Relaxed structures from a DFT study of an O vacancy near the interface of Al2O3 on GaN(0001)

They can include metastable forms and reference structures, such as a clean host or a free molecule. Learned potentials proposed many of the starting structures, and made any amorphous part.

A periodic cell (Al52Ga75H4N75O78), relaxed in HSE06:
284
Lattice="11.4785 0 0 -0.4415 11.47 0 -0.3313 -0.3754 23.6772" pbc="T T T"
N 8.758 2.458 0.143
N 2.546 3.999 0.058
N 7.881 5.497 0.053
N 6.971 8.563 0.148
N 0.801 10.056 0.075
N 6.55 0.179 0.247
N 0.348 1.676 0.204
N 10.973 4.775 0.154
N 4.757 6.274 0.173
N 3.914 9.372 0.182
N 1.691 7.056 0.27
N 10.048 7.82 0.313
N 9.166 10.887 0.296
Ga 5.171 1.488 0.697
Ga 2.08 2.179 0.683
Ga 7.385 3.735 0.694
Ga 10.552 2.937 0.764
Ga 4.31 4.472 0.753
Ga 1.242 5.226 0.814
Ga 9.596 5.984 0.828
Ga 6.571 6.756 0.775
Ga 3.486 7.578 0.826
Ga 5.679 9.834 0.835
Ga 2.546 10.629 0.755
Ga 10.989 11.413 0.787
Ga 8.319 0.732 0.868
Ga 0.339 8.343 0.872
Ga 8.697 9.094 0.894
N 5.191 1.446 2.673
N 2.131 2.209 2.692
N 10.494 2.98 2.749
N 7.392 3.732 2.685
N 4.31 4.495 2.712
N 6.532 6.79 2.733
N 2.543 10.623 2.713
N 8.29 0.691 2.792
N 1.235 5.259 2.753
N 9.613 6.014 2.772
N 3.439 7.566 2.759
N 0.354 8.32 2.794
N 8.72 9.088 2.816
N 5.648 9.856 2.767
N 10.951 11.357 2.762
Ga 3.43 0.943 3.345
Ga 0.356 1.695 3.332
Ga 5.639 3.22 3.34
Ga 6.512 0.187 3.374
Ga 8.732 2.488 3.377
Ga 2.553 3.969 3.369
Ga 10.943 4.741 3.394
Ga 7.839 5.5 3.37
Ga 4.765 6.275 3.359
Ga 1.676 7.037 3.403
Ga 10.053 7.801 3.403
Ga 6.955 8.569 3.412
Ga 3.869 9.36 3.378
Ga 0.791 10.113 3.406
Ga 9.185 10.883 3.405
N 6.508 0.18 5.322
N 3.42 0.932 5.308
N 0.339 1.69 5.314
N 8.724 2.47 5.338
N 5.633 3.225 5.3
N 2.535 3.984 5.331
N 7.836 5.516 5.322
N 4.752 6.288 5.315
N 1.659 7.039 5.349
N 3.861 9.352 5.327
N 10.935 4.751 5.351
N 10.05 7.806 5.351
N 6.955 8.585 5.354
N 0.779 10.099 5.351
N 9.17 10.877 5.356
Ga 5.177 1.447 5.949
Ga 4.308 4.5 5.931
Ga 11.382 -0.085 5.979
Ga 8.277 0.68 5.965
Ga 2.092 2.196 5.965
Ga 10.5 2.958 5.968
Ga 7.394 3.737 5.961
Ga 1.215 5.258 5.989
Ga 9.6 6.021 5.969
Ga 6.519 6.795 5.959
Ga 3.425 7.564 5.955
Ga 0.335 8.317 5.986
Ga 8.733 9.09 5.979
Ga 5.625 9.87 5.963
Ga 2.537 10.625 5.97
N -0.094 -0.103 7.937
N 8.27 0.669 7.921
N 5.16 1.453 7.897
N 2.079 2.195 7.933
N 10.495 2.951 7.935
N 7.388 3.741 7.916
N 4.3 4.512 7.877
N 9.584 6.019 7.921
N 6.519 6.815 7.907
N 3.412 7.57 7.907
N 0.328 8.306 7.939
N 8.741 9.086 7.929
N 5.614 9.885 7.911
N 2.518 10.622 7.917
N 1.197 5.259 7.961
Ga 8.715 2.452 8.536
Ga 5.61 3.231 8.516
Ga 2.553 3.979 8.525
Ga 4.749 6.297 8.5
Ga 6.954 8.619 8.523
Ga 3.847 9.362 8.537
Ga 6.489 0.205 8.562
Ga 3.409 0.923 8.564
Ga 0.321 1.663 8.601
Ga 10.882 4.746 8.57
Ga 7.822 5.53 8.565
Ga 1.659 7.054 8.571
Ga 10.045 7.786 8.581
Ga 0.772 10.079 8.595
Ga 9.174 10.877 8.566
N 4.754 6.316 10.43
N 6.449 0.264 10.515
N 3.381 0.912 10.52
N 8.706 2.458 10.476
N 5.592 3.251 10.454
N 2.575 3.978 10.484
N 10.843 4.746 10.547
N 7.782 5.538 10.532
N 10.041 7.755 10.535
N 6.952 8.677 10.459
N 3.83 9.376 10.476
N 9.188 10.883 10.511
N 0.303 1.626 10.595
N 1.675 7.026 10.558
N 0.781 10.012 10.555
Ga 7.36 3.72 11.049
Ga 1.194 5.213 10.983
Ga 2.089 2.199 11.112
Ga 10.443 2.928 11.122
Ga 4.34 4.557 11.084
Ga 6.481 6.882 11.078
Ga 3.463 7.594 11.081
Ga 8.744 9.111 11.084
Ga 5.595 9.94 11.08
Ga 8.254 0.67 11.165
Ga 5.098 1.524 11.184
Ga 0.312 8.236 11.243
Ga 2.51 10.603 11.196
Ga 9.507 6.029 11.274
Ga -0.538 11.254 11.268
H 8.297 0.597 12.699
O 1.067 4.993 12.816
O 6.529 7.409 12.847
O 1.851 2.398 12.939
O 7.27 3.361 12.873
O 3.859 7.553 12.888
O 9.03 8.957 12.914
O 5.264 10.061 12.891
O 4.67 1.974 12.99
O 4.722 4.771 12.955
O -0.279 10.628 13.046
O 10.382 3.008 13.068
O 8.995 6.155 13.143
O 0.192 7.812 13.135
O 2.503 10.818 13.078
Al 0.564 3.492 13.687
Al 8.092 7.685 13.662
Al 5.59 3.315 13.784
Al 5.257 8.457 13.811
Al 8.7 2.944 13.886
Al 4.038 6.119 13.896
Al 0.83 6.351 13.905
Al 4.083 10.971 13.995
Al 10.525 9.17 14.056
Al 2.962 2.318 14.35
Al 1.067 11.06 14.267
O 8.619 1.346 14.69
O 2.431 6.166 14.72
O -0.297 5.334 14.869
Al 9.345 5.784 14.917
O 6.936 8.653 14.854
O 5.545 0.513 15.035
O 0.381 0.803 15.009
O 4.248 9.484 15
O 4.157 3.488 15.068
O 5.043 6.902 15.085
O 9.585 7.671 15.116
O 3.112 0.696 15.163
O 6.682 3.001 15.232
O 1.438 3.127 15.207
O 8.953 4.077 15.166
O 0.65 9.543 15.212
O 9.422 10.283 15.187
Al 10.125 0.542 15.273
Al 7.035 1.2 15.594
O 7.508 5.984 15.717
Al 7.953 9.676 15.917
Al 6.473 7.366 16.131
Al 7.458 4.252 16.296
Al 0.618 2.059 16.426
Al 2.506 6.504 16.447
Al 4.505 0.883 16.534
Al -0.124 5.221 16.648
O 7.269 11.13 16.553
O 10.311 1.621 16.661
Al 4.086 9.208 16.683
Al 4.313 3.897 16.784
O 0.777 6.738 16.808
O 2.677 8.199 16.792
Al 0.92 8.784 16.802
O 9.742 5.893 16.983
Al 9.54 7.666 17.055
O 7.92 8.346 17.101
O 6.182 1.47 17.225
O 0.17 3.683 17.433
O 5.904 4.494 17.394
O 3.194 5.2 17.409
O 5.333 8.098 17.374
O 3.839 2.33 17.473
O 10.711 8.932 17.455
O 3.972 10.795 17.515
O 1.43 1.217 17.694
O 8.533 3.845 17.767
Al 9.567 2.459 17.978
Al 7.184 0.392 18.081
O 1.51 9.699 18.369
Al 1.567 -0.083 18.734
O 8.586 1.162 18.73
Al 9.074 5.377 18.699
O 9.681 7.241 19.042
Al 5.087 7.699 19.081
Al 3.471 2.344 19.226
Al 5.935 4.661 19.207
Al 10.341 9.323 19.159
Al 0.355 3.532 19.32
O 5.94 10.818 19.263
O 10.665 2.207 19.383
O 2.196 3.631 19.361
O 10.734 4.991 19.379
Al 2.936 5.324 19.366
O 4.663 6.016 19.399
O 1.664 6.628 19.448
O 3.745 8.827 19.439
O 8.783 10.173 19.383
Al 4.1 10.65 19.383
O -0.441 11.035 19.519
O 3.16 0.509 19.607
Al 1.941 8.428 19.639
Al 9.969 0.536 19.71
O 7.563 5.216 19.716
O 4.941 3.266 19.765
Al -0.221 6.662 19.849
O 6.517 8.138 19.938
Al 7.186 9.715 19.858
O 0.129 8.475 20.128
O 0.555 3.7 21.255
O 3.082 5.128 21.284
O 3.967 10.661 21.312
O 9.352 0.649 21.399
O 6.792 2.091 21.384
O 3.396 2.258 21.434
O 2.054 8.706 21.449
H 1.161 11.118 21.521
Al 5.34 2.978 21.637
O 8.995 3.859 21.589
O 5.841 4.809 21.564
O 10.764 6.299 21.57
O 7.292 9.772 21.627
Al 7.636 5.138 21.683
O 8.019 6.928 21.734
O 4.837 7.659 21.725
Al 3.17 0.459 21.759
O 10.042 9.245 21.771
Al 8.403 2.134 21.949
Al 2.231 3.65 21.854
Al 6.65 8.094 21.891
Al 0.45 9.484 21.857
Al 10.631 4.5 21.972
Al 4.494 5.908 21.998
Al 3.681 9.021 22.014
Al 9.619 7.51 22.174
Al 8.804 10.507 22.162
H 6.269 -0.216 22.906
H 1.344 6.697 22.93
N 5.269 2.871 23.65
N 3.111 0.521 23.669

A periodic cell (Al104Ga150H8N150O157, charge +2), relaxed in HSE06:
569
Lattice="11.037 11.47 0 -11.92 11.47 0 -0.3313 -0.3754 23.6772" pbc="T T T"
N -4.045 16.978 0.038
N 0.371 21.563 0.029
N 2.541 4.015 0.077
N -3.588 5.491 0.071
N -4.505 8.572 0.14
N 6.955 8.565 0.138
N 3.876 9.383 0.126
N -3.176 13.942 0.139
N 8.32 13.917 0.141
N 2.116 15.488 0.053
N -0.951 16.268 0.12
N 0.354 1.683 0.204
N -0.505 4.754 0.167
N 4.758 6.282 0.172
N 1.683 7.078 0.244
N -7.557 9.376 0.175
N 6.105 11.648 0.233
N -5.373 11.657 0.241
N -0.104 13.18 0.191
N 4.321 17.763 0.167
N 1.256 18.543 0.246
N -1.437 7.815 0.319
N -2.334 10.89 0.333
N 9.17 10.889 0.272
N -1.866 19.312 0.275
Ga -8.919 10.637 0.742
Ga 2.507 10.63 0.675
Ga -6.752 12.968 0.681
Ga 4.758 12.971 0.704
Ga -9.748 13.672 0.707
Ga 1.709 13.696 0.686
Ga -4.56 15.227 0.69
Ga 6.949 15.209 0.71
Ga -0.982 2.987 0.811
Ga 1.242 5.244 0.818
Ga -1.876 5.984 0.84
Ga -4.901 6.764 0.773
Ga 3.483 7.585 0.802
Ga 0.336 8.382 0.801
Ga -5.8 9.842 0.831
Ga 5.654 9.83 0.807
Ga -0.526 11.363 0.807
Ga -1.445 14.503 0.786
Ga -7.599 15.95 0.755
Ga 3.89 15.969 0.757
Ga 0.795 16.728 0.796
Ga -2.332 17.488 0.8
Ga -5.354 18.229 0.772
Ga 3.047 19.064 0.822
Ga -0.092 19.835 0.828
Ga -0.938 22.804 0.8
Ga -2.792 9.075 0.908
Ga 8.688 9.087 0.872
Ga -3.626 12.22 0.88
Ga 7.876 12.189 0.864
N 2.531 10.638 2.647
N 1.677 13.682 2.647
N 2.119 2.209 2.676
N -0.97 2.968 2.748
N 4.311 4.502 2.713
N -4.941 6.794 2.73
N 6.534 6.796 2.726
N 3.438 7.578 2.734
N 0.359 8.35 2.74
N 5.639 9.861 2.74
N -8.931 10.629 2.704
N -0.524 11.389 2.738
N -6.731 12.924 2.667
N 4.742 12.92 2.658
N -1.415 14.456 2.728
N -4.521 15.212 2.682
N 6.96 15.2 2.69
N 3.872 15.97 2.708
N 0.795 16.739 2.734
N -2.303 17.494 2.748
N -0.961 22.845 2.739
N 1.236 5.271 2.751
N -1.857 6.014 2.776
N -2.754 9.094 2.822
N 8.722 9.096 2.794
N -5.825 9.863 2.764
N -3.632 12.175 2.797
N 7.849 12.161 2.783
N 3 19.042 2.754
N -0.085 19.805 2.761
Ga -8.482 12.413 3.346
Ga 2.984 12.41 3.328
Ga -6.277 14.697 3.339
Ga 5.2 14.696 3.341
Ga 0.365 1.694 3.37
Ga 2.557 3.982 3.367
Ga -0.526 4.748 3.401
Ga -3.635 5.506 3.373
Ga 4.764 6.286 3.353
Ga 1.675 7.058 3.382
Ga -1.411 7.81 3.391
Ga -4.523 8.575 3.416
Ga 6.954 8.576 3.396
Ga -7.605 9.366 3.376
Ga 3.859 9.371 3.351
Ga 0.797 10.124 3.389
Ga -2.301 10.892 3.405
Ga 9.186 10.882 3.399
Ga -5.414 11.664 3.377
Ga 6.069 11.653 3.366
Ga -0.086 13.181 3.358
Ga -3.193 13.969 3.384
Ga 8.29 13.951 3.385
Ga 2.113 15.456 3.358
Ga -0.973 16.233 3.389
Ga -4.076 16.981 3.364
Ga 4.327 17.755 3.36
Ga 1.235 18.522 3.392
Ga -1.86 19.281 3.387
Ga 0.362 21.584 3.401
N 0.351 1.69 5.322
N 2.543 3.985 5.322
N -0.533 4.749 5.347
N -3.635 5.518 5.319
N 4.757 6.297 5.305
N 1.664 7.048 5.328
N -1.413 7.811 5.338
N 6.963 8.593 5.337
N -7.612 9.357 5.325
N 3.86 9.364 5.301
N 0.785 10.111 5.33
N -2.296 10.887 5.348
N 9.184 10.88 5.342
N -5.405 11.655 5.322
N 6.072 11.654 5.31
N -8.494 12.407 5.304
N 2.979 12.408 5.283
N -0.093 13.169 5.311
N -3.182 13.947 5.336
N 8.295 13.94 5.332
N -6.277 14.699 5.297
N 5.197 14.694 5.292
N 2.098 15.454 5.312
N -0.978 16.224 5.34
N -4.073 16.992 5.314
N 4.315 17.76 5.31
N 1.222 18.513 5.338
N -1.86 19.281 5.335
N 0.344 21.575 5.342
N -4.518 8.589 5.353
Ga 4.317 4.506 5.928
Ga 6.528 6.801 5.948
Ga 3.43 7.574 5.943
Ga 4.74 12.918 5.945
Ga 3.87 15.971 5.928
Ga -0.088 -0.088 5.99
Ga 2.107 2.202 5.976
Ga -0.97 2.961 5.976
Ga 1.228 5.265 5.981
Ga -1.868 6.025 5.961
Ga -4.955 6.797 5.956
Ga -8.048 7.568 5.953
Ga 0.348 8.325 5.978
Ga -2.736 9.094 5.969
Ga 8.742 9.092 5.973
Ga -5.848 9.875 5.965
Ga 5.629 9.87 5.95
Ga -8.935 10.629 5.974
Ga 2.543 10.633 5.966
Ga -0.529 11.39 5.984
Ga 7.846 12.149 5.959
Ga -3.637 12.156 5.966
Ga -6.734 12.922 5.952
Ga 1.662 13.672 5.97
Ga -1.412 14.438 5.979
Ga -4.517 15.215 5.959
Ga 6.96 15.206 5.954
Ga 0.782 16.732 5.986
Ga -2.311 17.499 5.967
Ga -0.1 19.791 5.984
N 2.095 2.199 7.937
N -0.968 2.952 7.933
N -4.079 3.735 7.901
N 4.313 4.516 7.873
N -1.88 6.018 7.909
N -4.953 6.813 7.899
N 6.535 6.818 7.892
N -8.058 7.569 7.903
N 3.422 7.578 7.894
N 0.347 8.312 7.93
N -2.726 9.09 7.917
N 8.757 9.091 7.922
N -5.857 9.887 7.912
N 5.626 9.88 7.896
N -8.95 10.624 7.923
N 2.53 10.631 7.911
N -12 11.369 7.942
N -0.519 11.374 7.938
N -3.641 12.141 7.92
N 7.849 12.14 7.908
N -6.748 12.924 7.898
N 4.725 12.919 7.891
N 1.65 13.667 7.93
N -1.407 14.421 7.94
N -4.516 15.214 7.91
N 3.863 15.976 7.872
N -2.32 17.492 7.917
N -0.102 19.781 7.938
N 1.214 5.262 7.951
N 0.769 16.728 7.956
Ga -2.749 2.454 8.533
Ga 2.568 3.982 8.531
Ga -3.649 5.524 8.543
Ga -6.723 6.291 8.495
Ga 4.765 6.307 8.486
Ga -4.514 8.619 8.51
Ga 6.972 8.618 8.515
Ga -7.621 9.359 8.542
Ga 3.859 9.368 8.534
Ga 6.069 11.67 8.539
Ga -3.191 13.924 8.536
Ga -6.295 14.703 8.512
Ga 5.181 14.7 8.511
Ga 2.12 15.446 8.54
Ga 0.338 1.666 8.608
Ga -0.576 4.746 8.561
Ga 1.676 7.054 8.568
Ga -1.418 7.79 8.558
Ga -10.695 10.081 8.609
Ga 0.789 10.083 8.598
Ga -2.291 10.881 8.56
Ga 9.188 10.878 8.573
Ga -5.422 11.675 8.57
Ga -8.496 12.395 8.573
Ga 2.974 12.399 8.58
Ga -0.098 13.137 8.622
Ga -1.023 16.219 8.574
Ga -4.086 17.004 8.559
Ga 1.226 18.525 8.569
Ga -1.862 19.26 8.584
N -6.717 6.299 10.426
N 4.776 6.329 10.412
N -4.512 8.669 10.445
N 6.982 8.672 10.449
N -6.306 14.72 10.448
N 5.171 14.715 10.446
N -2.748 2.463 10.471
N 2.596 3.977 10.494
N -0.609 4.742 10.538
N -3.687 5.527 10.501
N -1.417 7.755 10.507
N -7.635 9.362 10.483
N 3.847 9.387 10.475
N -2.27 10.884 10.504
N 9.211 10.888 10.523
N -5.461 11.726 10.53
N 6.054 11.717 10.481
N -8.52 12.382 10.53
N 2.948 12.394 10.539
N -3.194 13.925 10.473
N 2.141 15.441 10.501
N -4.121 17.009 10.525
N -1.861 19.226 10.541
N 0.327 1.634 10.6
N 1.698 7.018 10.558
N -10.686 10.018 10.575
N 0.801 10.012 10.561
N -0.107 13.098 10.626
N -1.058 16.214 10.55
N 1.241 18.498 10.552
Ga 1.214 5.205 10.999
Ga -4.984 6.869 11.047
Ga -2.719 9.107 11.048
Ga -4.539 15.192 11.041
Ga 0.768 16.688 10.993
Ga 2.111 2.198 11.13
Ga -1.013 2.929 11.128
Ga -4.102 3.715 11.055
Ga 4.369 4.568 11.066
Ga 6.502 6.882 11.08
Ga -8.008 7.576 11.081
Ga 3.488 7.6 11.078
Ga 8.767 9.115 11.094
Ga -5.869 9.924 11.084
Ga 5.627 9.933 11.055
Ga 4.711 12.966 11.149
Ga -1.459 14.397 11.128
Ga 3.912 16.01 11.088
Ga -1.956 6.021 11.207
Ga 0.332 8.227 11.221
Ga -8.947 10.6 11.203
Ga 2.527 10.614 11.212
Ga -3.649 12.138 11.16
Ga 7.837 12.148 11.161
Ga -6.808 13.002 11.198
Ga 1.668 13.68 11.198
Ga -0.113 19.707 11.248
Ga -11.995 11.272 11.286
Ga -0.519 11.254 11.27
Ga -2.398 17.494 11.269
H -3.598 12.066 12.694
H 7.889 12.136 12.704
O 1.072 4.957 12.837
O -4.949 7.377 12.821
O 6.57 7.426 12.845
O 0.654 16.519 12.829
O -7.64 7.475 12.893
O 3.899 7.566 12.882
O -2.441 8.947 12.878
O -6.204 9.986 12.9
O 5.33 10.069 12.871
O -4.621 14.841 12.868
O 6.858 14.813 12.879
O -7.13 16.291 12.91
O -2.844 20.449 12.931
O 1.869 2.353 12.972
O 4.42 13.246 12.964
O -7.242 13.498 13
O 1.402 13.956 13.041
O 4.24 16.148 12.976
O -1.064 2.97 13.085
O -2.497 6.124 13.057
O 0.203 7.798 13.118
O -0.255 10.627 13.058
O -8.933 10.822 13.082
O 2.527 10.844 13.109
O -1.542 14.496 13.063
O -2.904 17.62 13.137
O -0.699 22.198 13.094
O -0.217 19.335 13.167
Al -3.389 7.673 13.609
Al 0.599 3.446 13.726
Al -3.784 19.162 13.664
Al -6.239 8.372 13.799
Al 5.292 8.468 13.808
Al 5.139 14.682 13.768
Al -6.294 14.836 13.761
Al 0.047 15.079 13.758
Al -2.755 2.873 13.875
Al 4.072 6.124 13.889
Al 0.85 6.341 13.901
Al 4.165 11.02 13.914
Al -3.206 14.391 13.88
Al 3.553 17.515 13.918
Al 0.39 17.857 13.938
Al -0.936 9.162 13.997
Al -7.362 10.886 14.006
Al -1.348 20.69 14.068
Al 1.09 11.035 14.311
Al -10.348 11.144 14.283
Al -8.888 13.811 14.353
Al 2.317 13.825 14.565
O 2.453 6.195 14.702
O -3.28 12.791 14.68
Al -2.122 5.704 14.759
O -4.547 8.613 14.846
O 8.217 12.799 14.78
O -0.739 16.718 14.821
O 1.969 17.642 14.795
O -0.302 5.344 14.882
O 6.978 8.646 14.864
Al -2.589 17.223 14.912
O -6.405 6.824 15.043
O -1.89 7.594 14.984
O -7.258 9.394 15.01
O 4.268 9.515 14.967
O -6.332 11.923 15.017
O -7.738 15.078 15.001
O -2.512 4.041 15.143
O 5.055 6.916 15.097
O 5.069 11.972 15.092
O -0.08 12.205 15.073
O 3.664 14.893 15.095
O -2.274 19.1 15.119
O 0.465 0.789 15.198
O 0.621 9.506 15.237
O -2.078 10.196 15.175
O 9.472 10.278 15.244
O -8.774 12.173 15.168
O 6.228 14.449 15.239
O -5.227 14.459 15.224
O -2.932 15.497 15.186
O 0.283 21.11 15.226
O 1.48 3.107 15.258
Al -1.826 11.928 15.297
O 2.571 12.203 15.271
O 0.832 14.594 15.349
Al 9.746 12.011 15.38
Al -4.866 12.669 15.584
Al 6.582 12.65 15.618
O -3.9 5.983 15.704
O -4.405 17.415 15.671
Al 7.994 9.648 15.948
Al -3.587 9.684 15.903
Al -5.025 7.309 16.097
Al 6.512 7.348 16.13
Al -3.996 4.244 16.275
Al -4.426 15.685 16.317
Al 2.545 6.532 16.43
Al -7.363 12.313 16.509
Al 0.097 13.362 16.532
Al 1.952 17.915 16.549
Al 0.708 2.075 16.595
Al 4.102 9.226 16.647
O 7.251 11.091 16.561
O -4.158 11.157 16.573
Al 4.023 12.339 16.552
Al -0.632 16.449 16.617
Al -0.117 5.243 16.667
Al -7.435 9.138 16.703
Al -7.563 15.429 16.725
O -1.098 1.596 16.785
O 0.818 6.74 16.795
Al -1.979 7.633 16.752
O 2.682 8.234 16.831
Al 0.896 8.758 16.831
O -1.665 12.881 16.761
Al 3.893 15.348 16.8
O -8.931 8.185 16.875
Al 0.543 20.621 16.884
O -2.205 17.26 16.96
O 0.307 17.821 16.995
Al -2.291 19.054 17.042
O -1.688 5.945 17.115
O -3.53 8.348 17.09
O 7.99 8.283 17.092
O -5.708 12.94 17.221
O 5.708 12.923 17.247
O -6.159 8.028 17.347
O -8.065 13.829 17.293
O 3.226 5.229 17.395
O 5.354 8.129 17.367
O -5.981 15.984 17.381
O 5.488 15.971 17.363
O -1.124 20.347 17.436
O 0.189 3.71 17.455
O -0.825 8.741 17.492
O -7.452 10.756 17.47
O 3.931 10.789 17.548
O 3.353 13.786 17.508
O -0.48 14.94 17.53
O 2.812 16.652 17.454
O -2.934 3.868 17.757
O -3.371 15.214 17.807
O 0.875 12.571 17.877
Al -1.953 2.462 18.013
Al 6.716 11.828 18.074
Al -4.675 11.914 18.103
Al -2.273 13.861 18.062
O -10.41 12.946 18.154
O 1.396 9.72 18.405
O -9.903 9.896 18.455
O 8.076 12.643 18.735
Al -2.833 16.789 18.701
Al -2.379 5.364 18.766
O -3.267 12.562 18.871
Al 1.121 11.358 19.004
Al -8.568 13.809 18.988
O -2.2 18.653 18.988
Al -6.351 7.711 19.086
Al 5.069 7.698 19.06
Al -1.601 20.806 19.105
Al -1.4 8.796 19.165
O -5.472 10.819 19.231
Al -10.352 11.489 19.2
Al -6.005 16.117 19.201
Al 5.518 16.148 19.166
Al 0.379 3.444 19.322
O 5.935 10.784 19.25
Al 3.058 13.859 19.259
O -1.041 22.524 19.285
O -0.909 2.232 19.443
O 2.195 3.697 19.382
Al 2.961 5.333 19.384
O -6.769 6.028 19.423
O 4.662 6.028 19.398
O -1.873 7.106 19.369
O -7.693 8.843 19.402
O 8.72 10.126 19.354
Al 4.136 10.623 19.384
Al -7.317 10.681 19.362
Al -0.087 14.941 19.397
O 1.75 15.103 19.4
Al 2.522 16.82 19.367
O -0.71 4.927 19.466
O 1.688 6.657 19.519
O 3.724 8.828 19.475
O -2.524 10.142 19.452
O -1.187 13.558 19.514
O -1.183 16.398 19.459
O 1.274 18.126 19.474
Al 1.897 8.473 19.627
O -8.488 12.085 19.587
Al 1.529 19.943 19.628
O -3.91 5.171 19.746
Al 9.453 11.995 19.672
O -7.077 14.756 19.685
O 4.535 14.77 19.74
O -4.361 16.667 19.706
Al -4.234 9.751 19.847
O 2.747 11.983 19.772
Al -0.613 18.134 19.788
O -4.888 8.16 19.897
Al 7.156 9.675 19.859
Al -1.85 11.935 19.888
Al -0.159 6.554 19.972
O 6.484 8.109 19.952
O 0.066 8.401 20.134
O -0.3 19.978 20.054
O -0.079 11.103 20.372
O -10.313 11.207 21.124
O 0.565 3.575 21.312
O 3.059 5.157 21.314
O 1.979 9.163 21.325
O -7.46 10.646 21.314
O 4.156 10.693 21.327
O 0.123 15.116 21.318
O 2.654 16.629 21.283
O -9.41 8.681 21.447
O 8.918 12.11 21.405
O 6.326 13.535 21.4
O -5.17 13.574 21.356
O 3.069 13.822 21.449
O -2.572 12.098 21.517
O -8.483 13.762 21.55
O -6.102 16.271 21.533
O -1.125 17.796 21.536
O -2.491 3.835 21.613
O -5.634 4.818 21.611
Al 0.219 9.636 21.616
O -4.237 9.8 21.616
O 7.275 9.759 21.625
Al -6.659 14.429 21.573
Al 4.929 14.507 21.645
O -2.936 15.324 21.584
Al -3.845 5.123 21.701
O -0.659 6.236 21.675
O -6.616 7.676 21.697
O 4.785 7.671 21.727
Al -8.73 11.939 21.678
Al 3.069 12.048 21.737
Al -4.302 16.61 21.655
O -3.894 18.404 21.72
O -1.86 20.741 21.725
O -3.487 6.902 21.758
O -1.57 9.172 21.774
Al 0.063 21.078 21.76
Al 2.261 3.642 21.861
Al -4.827 8.102 21.875
Al 6.629 8.08 21.887
Al -3.572 13.616 21.94
Al 7.944 13.589 21.941
Al 1.817 15.17 21.855
Al -1.298 16.006 21.916
Al -0.834 4.434 21.974
Al 4.489 5.912 21.997
Al -7.792 9.033 22.001
Al 3.652 9.07 21.954
Al 4.065 17.409 21.991
Al 8.797 10.479 22.132
Al -2.278 19.004 22.125
Al -1.875 7.44 22.179
Al -2.745 10.465 22.216
H -0.003 1.298 22.862
H 1.326 6.671 22.905
H 5.835 11.25 22.893
H -5.667 11.256 22.899
H -0.496 12.794 22.851
H 0.919 18.201 22.906
N 0.413 9.767 23.61
N -8.813 11.991 23.649
N 2.656 12.007 23.573
N 4.839 14.35 23.665
N -6.648 14.352 23.657
